Relaxed structures: Cmcm BaPdS2(010) on Pnma Ca3AsN(110)

2 cells of BaPdS2(010) on 1 of Ca3AsN(110), with [100] along [001]; the film is strained by +3.6% and −1.1% in the plane and −0.5% along its normal. The learned potential PET-MAD placed the film on the substrate, for up to three pairs of terminations. DFT then relaxed up to 6 Å on each side of the interface, with the rest of the substrate held and the rest of the film rigid, and the same atoms of each slab alone.

The interface (18 As, 20 Ba, 54 Ca, 18 N, 20 Pd and 40 S atoms), relaxed in r2SCAN+rVV10:
170
Lattice="6.6993 0 0 0 11.616 0 0 0 64" pbc="T T F"
Ca 6.288 2.009 7.026
Ca 2.179 4.772 6.987
As 3.215 2.034 7.07
Ca 1.976 11.051 7.196
N 0.11 0.193 8.211
N 3.345 5.866 8.344
Ca 5.165 6.952 8.96
Ca 4.697 0.66 9.395
Ca 3.795 3.954 9.538
As 0.128 4.133 9.482
As 3.205 9.725 9.648
Ca 1.471 1.48 9.654
Ca 0.169 9.959 9.728
Ca 1.928 6.864 9.773
N 6.632 7.852 10.769
N 3.402 2.002 10.933
Ca 4.771 8.713 11.973
Ca 6.439 5.832 12.091
Ca 5.226 2.654 12.22
As 0.012 0.045 12.251
Ca 3.112 0.061 12.254
Ca 1.874 3.228 12.296
As 3.343 5.928 12.301
Ca 1.475 8.758 12.492
N 0 3.938 13.598
N 3.35 9.746 13.598
Ca 5.224 10.733 14.705
As 3.356 1.948 14.895
Ca 4.825 4.647 14.9
Ca 3.583 7.788 14.942
Ca 0.234 2.014 14.989
Ca 1.475 5.155 15.031
As 0.006 7.854 15.036
Ca 1.874 10.685 15.226
N 0 0.056 16.333
N 3.35 5.864 16.333
Ca 4.825 1.043 17.439
As 6.693 3.874 17.63
Ca 5.224 6.574 17.635
Ca 3.116 3.94 17.724
Ca 6.466 9.715 17.676
Ca 1.874 7.081 17.765
As 3.343 9.781 17.77
Ca 1.475 0.996 17.961
N 3.35 1.983 19.067
N 0 7.791 19.067
Ca 5.224 2.97 20.174
Ca 3.583 0.025 20.411
As 3.356 5.801 20.364
Ca 4.825 8.501 20.369
As 0.006 0.092 20.505
Ca 0.234 5.867 20.459
Ca 1.475 9.008 20.5
Ca 1.874 2.922 20.696
N 0 3.909 21.802
N 3.35 9.717 21.802
Ca 4.825 4.897 22.909
Ca 6.466 1.952 23.145
As 6.693 7.727 23.099
Ca 5.224 10.427 23.104
As 3.343 2.018 23.239
Ca 3.116 7.794 23.193
Ca 1.874 10.934 23.235
Ca 1.475 4.849 23.43
N 0 0.028 24.537
N 3.35 5.836 24.537
Ca 5.224 6.823 25.643
Ca 4.747 0.676 25.807
Ca 3.582 3.869 25.83
As 0.025 3.956 25.897
As 3.342 9.601 25.864
Ca 1.411 1.271 26.013
Ca 0.188 9.714 25.95
Ca 1.928 6.806 26.132
N 3.328 1.938 27.206
N 0.057 7.732 27.368
Ca 5.256 2.661 28.418
Ca 6.615 5.649 28.437
As 3.594 5.87 28.459
Ca 4.823 8.68 28.517
As 6.578 11.429 28.49
Ca 3.059 0.042 28.691
Ca 2.081 3.374 28.743
Ca 1.64 8.762 28.794
N 0.068 3.718 29.96
N 3.326 9.668 30.108
Ca 0.341 1.596 30.803
As 3.59 2.018 30.84
Ca 5.057 4.687 31.155
Ca 4.81 10.939 31.234
Ba 2.143 8.933 32.587
Ba 1.829 3.703 32.858
S 0.136 0.188 33.204
S 0.025 6.132 33.167
S 3.624 6.096 33.316
S 3.64 0.131 33.545
Pd 5.23 1.669 34.286
Pd 5.211 4.619 34.322
Pd 5.224 7.536 34.296
Pd 5.263 10.389 34.459
S 3.644 3.146 35.299
S 0.105 3.17 35.318
S 0.211 8.865 35.324
S 3.631 8.954 35.334
Ba 1.736 0.286 35.937
Ba 1.794 6.177 35.952
Ba 5.175 3.145 38.01
Ba 5.175 8.953 38.01
S 0.222 0.224 38.643
S 3.427 0.255 38.641
S 0.222 6.032 38.643
S 3.427 6.063 38.641
Pd 1.826 1.695 39.622
Pd 1.826 4.599 39.633
Pd 1.826 7.503 39.622
Pd 1.826 10.407 39.633
S 0.222 3.127 40.613
S 3.428 3.162 40.613
S 0.222 8.935 40.613
S 3.428 8.97 40.613
Ba 5.174 0.239 41.244
Ba 5.174 6.047 41.244
Ba 1.825 3.145 43.314
Ba 1.825 8.953 43.314
S 3.571 0.224 43.947
S 0.077 0.255 43.945
S 3.571 6.032 43.947
S 0.077 6.063 43.945
Pd 5.175 1.695 44.926
Pd 5.175 4.599 44.937
Pd 5.175 7.503 44.926
Pd 5.175 10.407 44.937
S 3.571 3.127 45.917
S 0.078 3.162 45.917
S 3.571 8.935 45.917
S 0.078 8.97 45.917
Ba 1.824 0.239 46.548
Ba 1.824 6.047 46.548
Ba 5.175 3.145 48.618
Ba 5.175 8.953 48.618
S 3.427 0.255 49.249
S 3.427 6.063 49.249
S 0.222 0.224 49.251
S 0.222 6.032 49.251
Pd 1.826 1.695 50.23
Pd 1.826 4.599 50.241
Pd 1.826 7.503 50.23
Pd 1.826 10.407 50.241
S 0.222 3.127 51.221
S 3.428 3.162 51.221
S 0.222 8.935 51.221
S 3.428 8.97 51.221
Ba 5.174 0.239 51.852
Ba 5.174 6.047 51.852
Ba 1.827 3.151 53.929
Ba 1.827 8.96 53.929
S 0.078 0.239 54.547
S 3.569 0.242 54.548
S 0.078 6.047 54.547
S 3.569 6.05 54.548
Pd 5.174 1.698 55.571
Pd 5.175 4.595 55.577
Pd 5.174 7.506 55.571
Pd 5.175 10.402 55.577
S 0.063 3.144 56.589
S 3.583 3.145 56.586
S 0.063 8.952 56.589
S 3.583 8.953 56.586
Ba 1.824 0.246 56.974
Ba 1.824 6.054 56.974

The strained slab of Cmcm BaPdS2(010) alone (20 Ba, 20 Pd and 40 S atoms), relaxed in r2SCAN+rVV10:
80
Lattice="6.6993 0 0 0 11.616 0 0 0 38.4" pbc="T T F"
Ba 1.86 2.492 7.161
Ba 1.862 8.298 7.162
S 0.095 5.424 7.562
S 3.632 5.424 7.563
S 0.096 11.234 7.562
S 3.633 11.233 7.564
Pd 5.214 1.065 8.564
Pd 5.214 3.974 8.562
Pd 5.214 6.873 8.564
Pd 5.215 9.783 8.562
S 0.11 2.521 9.581
S 3.617 2.52 9.579
S 0.111 8.328 9.58
S 3.618 8.329 9.578
Ba 1.864 5.402 10.193
Ba 1.863 11.215 10.193
Ba 5.214 2.518 12.279
Ba 5.214 8.326 12.279
S 0.26 5.405 12.912
S 3.466 5.436 12.909
S 0.26 11.213 12.912
S 3.466 11.244 12.909
Pd 1.864 1.068 13.891
Pd 1.864 3.973 13.902
Pd 1.864 6.876 13.891
Pd 1.864 9.781 13.902
S 0.26 2.5 14.882
S 3.467 2.536 14.882
S 0.26 8.308 14.882
S 3.467 8.344 14.882
Ba 5.213 5.42 15.513
Ba 5.213 11.228 15.513
Ba 1.864 2.518 17.583
Ba 1.864 8.326 17.583
S 0.116 5.436 18.213
S 3.61 5.405 18.216
S 0.116 11.244 18.213
S 3.61 11.213 18.216
Pd 5.214 1.068 19.195
Pd 5.214 3.973 19.206
Pd 5.214 6.876 19.195
Pd 5.214 9.781 19.206
S 0.117 2.536 20.186
S 3.61 2.5 20.186
S 0.117 8.344 20.186
S 3.61 8.308 20.186
Ba 1.863 5.42 20.817
Ba 1.863 11.228 20.817
Ba 5.214 2.518 22.887
Ba 5.214 8.326 22.887
S 0.26 5.405 23.52
S 3.466 5.436 23.518
S 0.26 11.213 23.52
S 3.466 11.244 23.518
Pd 1.864 1.068 24.5
Pd 1.864 3.973 24.51
Pd 1.864 6.876 24.5
Pd 1.864 9.781 24.51
S 0.26 2.5 25.49
S 3.467 2.536 25.49
S 0.26 8.308 25.49
S 3.467 8.344 25.49
Ba 5.213 5.42 26.121
Ba 5.213 11.228 26.121
Ba 1.866 2.525 28.198
Ba 1.866 8.333 28.198
S 0.116 5.42 28.816
S 3.608 5.423 28.817
S 0.116 11.228 28.816
S 3.608 11.231 28.817
Pd 5.213 1.071 29.84
Pd 5.213 3.968 29.846
Pd 5.213 6.88 29.84
Pd 5.213 9.776 29.846
S 0.102 2.517 30.858
S 3.622 2.519 30.855
S 0.102 8.325 30.858
S 3.622 8.327 30.855
Ba 1.862 5.428 31.243
Ba 1.862 11.236 31.243

The interface (18 As, 20 Ba, 54 Ca, 18 N, 20 Pd and 40 S atoms), relaxed in r2SCAN+rVV10:
170
Lattice="6.6993 0 0 0 11.616 0 0 0 64" pbc="T T F"
Ca 2.893 4.902 6.695
As 3.323 2.11 7.166
Ca 6.506 2.101 7.247
Ca 4.428 11.029 7.329
N 6.348 0.128 8.264
N 3.537 5.907 8.424
Ca 5.572 6.505 9.093
Ca 1.729 1.141 9.598
Ca 0.223 9.886 9.61
Ca 3.531 3.939 9.688
As 0.072 3.805 9.831
Ca 2.235 7.082 9.834
As 3.271 9.95 9.828
Ca 5.044 0.95 9.979
N 0.052 7.795 10.792
N 3.346 2.026 11.125
Ca 4.846 8.756 12.045
Ca 6.552 5.821 12.215
Ca 3.079 0.074 12.433
Ca 5.183 2.758 12.427
Ca 1.874 3.228 12.432
As 3.343 5.928 12.437
As 0.003 11.6 12.384
Ca 1.475 8.758 12.628
N 0 3.938 13.735
N 3.35 9.746 13.735
Ca 5.224 10.733 14.841
As 3.356 1.948 15.032
Ca 4.825 4.647 15.037
Ca 0.234 2.014 15.126
Ca 3.583 7.788 15.078
Ca 1.475 5.155 15.167
As 0.006 7.854 15.172
Ca 1.874 10.685 15.363
N 0 0.056 16.469
N 3.35 5.864 16.469
Ca 4.825 1.043 17.576
As 6.693 3.874 17.766
Ca 5.224 6.574 17.771
Ca 6.466 9.715 17.812
Ca 3.116 3.94 17.86
Ca 1.874 7.081 17.902
As 3.343 9.781 17.907
Ca 1.475 0.996 18.097
N 3.35 1.983 19.204
N 0 7.791 19.204
Ca 5.224 2.97 20.31
Ca 3.583 0.025 20.547
As 3.356 5.801 20.501
Ca 4.825 8.501 20.506
As 0.006 0.092 20.641
Ca 0.234 5.867 20.595
Ca 1.475 9.008 20.636
Ca 1.874 2.922 20.832
N 0 3.909 21.938
N 3.35 9.717 21.938
Ca 4.825 4.897 23.045
As 6.693 7.727 23.235
Ca 5.224 10.427 23.24
Ca 6.466 1.952 23.282
Ca 3.116 7.794 23.329
As 3.343 2.018 23.376
Ca 1.874 10.934 23.371
Ca 1.475 4.849 23.566
N 0 0.028 24.673
N 3.35 5.836 24.673
Ca 5.224 6.823 25.779
Ca 3.644 3.813 25.963
As 3.351 9.589 25.973
Ca 0.221 9.704 26.044
Ca 4.827 0.634 26.062
Ca 1.495 1.206 26.11
As 0.034 3.953 26.054
Ca 1.922 6.777 26.286
N 3.386 1.942 27.357
N 0.058 7.8 27.472
Ca 6.45 5.739 28.506
As 6.657 11.476 28.567
Ca 5.393 2.588 28.741
Ca 4.913 8.873 28.66
Ca 1.976 3.219 28.753
As 3.42 6.025 28.816
Ca 1.737 8.812 28.846
Ca 2.934 0.154 29.014
N 0.224 4.157 30.042
N 3.446 9.805 30.289
As 3.633 2.265 30.959
Ca 1.9 5.002 31.241
Ca 5.014 11.283 31.34
Ca 5.218 4.563 31.448
Ba 2.518 8.779 32.552
Ba 1.611 2.102 33.207
S 0.165 5.346 33.548
S 3.618 5.461 33.572
S 0.102 11.137 33.594
S 3.683 11.257 33.825
Pd 5.269 6.846 34.541
Pd 5.207 3.973 34.627
Pd 5.264 1.073 34.739
Pd 5.26 9.741 34.702
S 0.189 8.254 35.542
S 3.616 2.523 35.604
S 3.665 8.257 35.552
S 0.091 2.591 35.758
Ba 1.844 5.469 36.188
Ba 1.788 10.989 36.292
Ba 5.168 2.464 38.316
Ba 5.168 8.272 38.316
S 0.214 5.351 38.948
S 3.42 5.382 38.946
S 0.214 11.159 38.948
S 3.42 11.19 38.946
Pd 1.818 1.014 39.928
Pd 1.818 3.919 39.938
Pd 1.818 6.822 39.928
Pd 1.818 9.727 39.938
S 0.214 2.446 40.919
S 3.421 2.482 40.918
S 0.214 8.254 40.919
S 3.421 8.29 40.918
Ba 5.167 5.366 41.55
Ba 5.167 11.174 41.55
Ba 1.818 2.464 43.62
Ba 1.818 8.272 43.62
S 0.07 5.382 44.25
S 3.564 5.351 44.252
S 0.07 11.19 44.25
S 3.564 11.159 44.252
Pd 5.168 1.014 45.232
Pd 5.168 3.919 45.242
Pd 5.168 6.822 45.232
Pd 5.168 9.727 45.242
S 3.564 2.446 46.223
S 0.071 2.482 46.222
S 0.071 8.29 46.222
S 3.564 8.254 46.223
Ba 1.817 5.366 46.854
Ba 1.817 11.174 46.854
Ba 5.168 2.464 48.924
Ba 5.168 8.272 48.924
S 0.214 5.351 49.556
S 3.42 5.382 49.554
S 0.214 11.159 49.556
S 3.42 11.19 49.554
Pd 1.818 1.014 50.536
Pd 1.818 3.919 50.546
Pd 1.818 6.822 50.536
Pd 1.818 9.727 50.546
S 0.214 2.446 51.527
S 3.421 2.482 51.526
S 0.214 8.254 51.527
S 3.421 8.29 51.526
Ba 5.167 5.366 52.158
Ba 5.167 11.174 52.158
Ba 1.82 2.471 54.235
Ba 1.82 8.279 54.235
S 0.07 5.366 54.853
S 3.562 5.369 54.853
S 0.07 11.174 54.853
S 3.562 11.177 54.853
Pd 5.167 1.018 55.876
Pd 5.167 3.914 55.882
Pd 5.167 6.825 55.876
Pd 5.167 9.722 55.882
S 0.056 2.463 56.894
S 3.576 2.465 56.891
S 0.056 8.271 56.894
S 3.576 8.273 56.891
Ba 1.816 5.374 57.28
Ba 1.816 11.182 57.28
